Relaxed crystal structures

Cs3CdH5 (I4/mcm), relaxed in r2SCAN+rVV10:
{"group": "I4/mcm", "cell": {"a": 8.244, "c": 12.575}, "sites": [["Cs", "4a", 0, 0, 0.25], ["Cs", "8h", 0.6789, 0.1789, 0], ["Cd", "4b", 0, 0.5, 0.25], ["H", "4c", 0, 0, 0], ["H", "16l", 0.1264, 0.6264, 0.1634]]}

Cd(NH3)2Cl2 (Cmm2), relaxed in r2SCAN+rVV10:
{"group": "Cmm2", "cell": {"a": 8.095, "b": 8.172, "c": 3.936}, "sites": [["Cd", "2a", 0, 0, 0], ["Cl", "4d", 0.231, 0, 0.497], ["N", "4e", 0, 0.276, -0.0123], ["H", "4e", 0, 0.3269, 0.2232], ["H", "8f", 0.1008, 0.3215, 0.8642]]}

Cd(NH3)2Br2 (Cmcm), relaxed in r2SCAN+rVV10:
{"group": "Cmcm", "cell": {"a": 8.449, "b": 8.414, "c": 8.209}, "sites": [["Cd", "4c", 0, 0.0098, 0.25], ["Br", "8f", 0, 0.2362, -0.0031], ["N", "8g", 0.2666, -0.0068, 0.25], ["H", "8g", 0.3211, 0.101, 0.25], ["H", "16h", 0.3074, 0.9326, 0.3491]]}

CdP2H6Br2 (Cmcm), relaxed in r2SCAN+D4:
{"group": "Cmcm", "cell": {"a": 9.608, "b": 9.647, "c": 8.296}, "sites": [["Cd", "4c", 0, 0.0025, 0.25], ["Br", "8f", 0, 0.1993, -0.0013], ["P", "8g", 0.2777, -0.0005, 0.25], ["H", "8g", 0.3519, 0.1255, 0.25], ["H", "16h", 0.3463, 0.9313, 0.3776]]}

CdP2H6Br2 (C2/m), relaxed in r2SCAN+rVV10:
{"group": "C2/m", "cell": {"a": 9.4, "b": 9.617, "c": 4.114, "beta": 94.38}, "sites": [["Cd", "2a", 0, 0, 0], ["P", "4i", 0.2847, 0, 0.0381], ["H", "4i", 0.3688, 0, 0.3364], ["H", "8j", 0.1495, 0.388, 0.1146], ["Br", "4h", 0, 0.2002, 0.5]]}

CdP2H6I2 (C2/m), relaxed in r2SCAN+rVV10:
{"group": "C2/m", "cell": {"a": 9.465, "b": 10.382, "c": 4.333, "beta": 93.21}, "sites": [["Cd", "2a", 0, 0, 0], ["P", "4i", 0.2826, 0, 0.0411], ["H", "4i", 0.3582, 0, 0.3309], ["H", "8j", 0.1481, 0.3961, 0.098], ["I", "4h", 0, 0.2022, 0.5]]}

CdAs2H6I2 (C2/m), relaxed in r2SCAN+rVV10:
{"group": "C2/m", "cell": {"a": 9.831, "b": 10.584, "c": 4.292, "beta": 94.85}, "sites": [["Cd", "2a", 0, 0, 0], ["As", "4i", 0.2877, 0, 0.0465], ["H", "4i", 0.3775, 0, 0.3485], ["H", "8j", 0.1413, 0.3931, 0.1065], ["I", "4h", 0, 0.1954, 0.5]]}

CdP2H6I2 (Imma), relaxed in r2SCAN+rVV10:
{"group": "Imma", "cell": {"a": 8.779, "b": 9.574, "c": 10.259}, "sites": [["Cd", "4e", 0, 0.25, 0.2461], ["I", "8i", 0.2516, 0.25, 0.454], ["P", "8h", 0, -0.0266, 0.2606], ["H", "8h", 0, 0.9101, 0.3847], ["H", "16j", 0.1214, -0.1004, 0.202]]}

Cd(NH3)2I2 (Imma), relaxed in r2SCAN+rVV10:
{"group": "Imma", "cell": {"a": 8.733, "b": 8.987, "c": 8.846}, "sites": [["Cd", "4e", 0, 0.25, 0.248], ["I", "8i", 0.2446, 0.25, 0.4924], ["N", "8h", 0, -0.0021, 0.239], ["H", "8h", 0, 0.9496, 0.3431], ["H", "16j", 0.0934, -0.0418, 0.1828]]}

CdP2H6I2 (Cmc21), relaxed in r2SCAN+rVV10:
{"group": "Cmc2_1", "cell": {"a": 9.134, "b": 14.065, "c": 6.961}, "sites": [["Cd", "4a", 0, 0.2913, 0], ["P", "4a", 0, 0.3747, 0.3287], ["P", "4a", 0, 0.1206, 0.8686], ["I", "8b", 0.2597, 0.3653, 0.8436], ["H", "4a", 0, 0.4747, 0.3126], ["H", "8b", 0.1181, 0.3618, 0.4568], ["H", "4a", 0, 0.1163, 0.6663], ["H", "8b", 0.1182, 0.0596, 0.911]]}

CdP2H6I2 (P21/c), relaxed in r2SCAN+rVV10:
{"group": "P2_1/c", "cell": {"a": 4.358, "b": 14.219, "c": 6.974, "beta": 88.54}, "sites": [["Cd", "2a", 0, 0, 0], ["I", "4e", 0.4917, 0.102, 0.2184], ["P", "4e", 0.0338, 0.1374, 0.7427], ["H", "4e", 0.325, 0.1681, 0.6762], ["H", "4e", 0.906, 0.2255, 0.794], ["H", "4e", 0.8929, 0.125, 0.564]]}
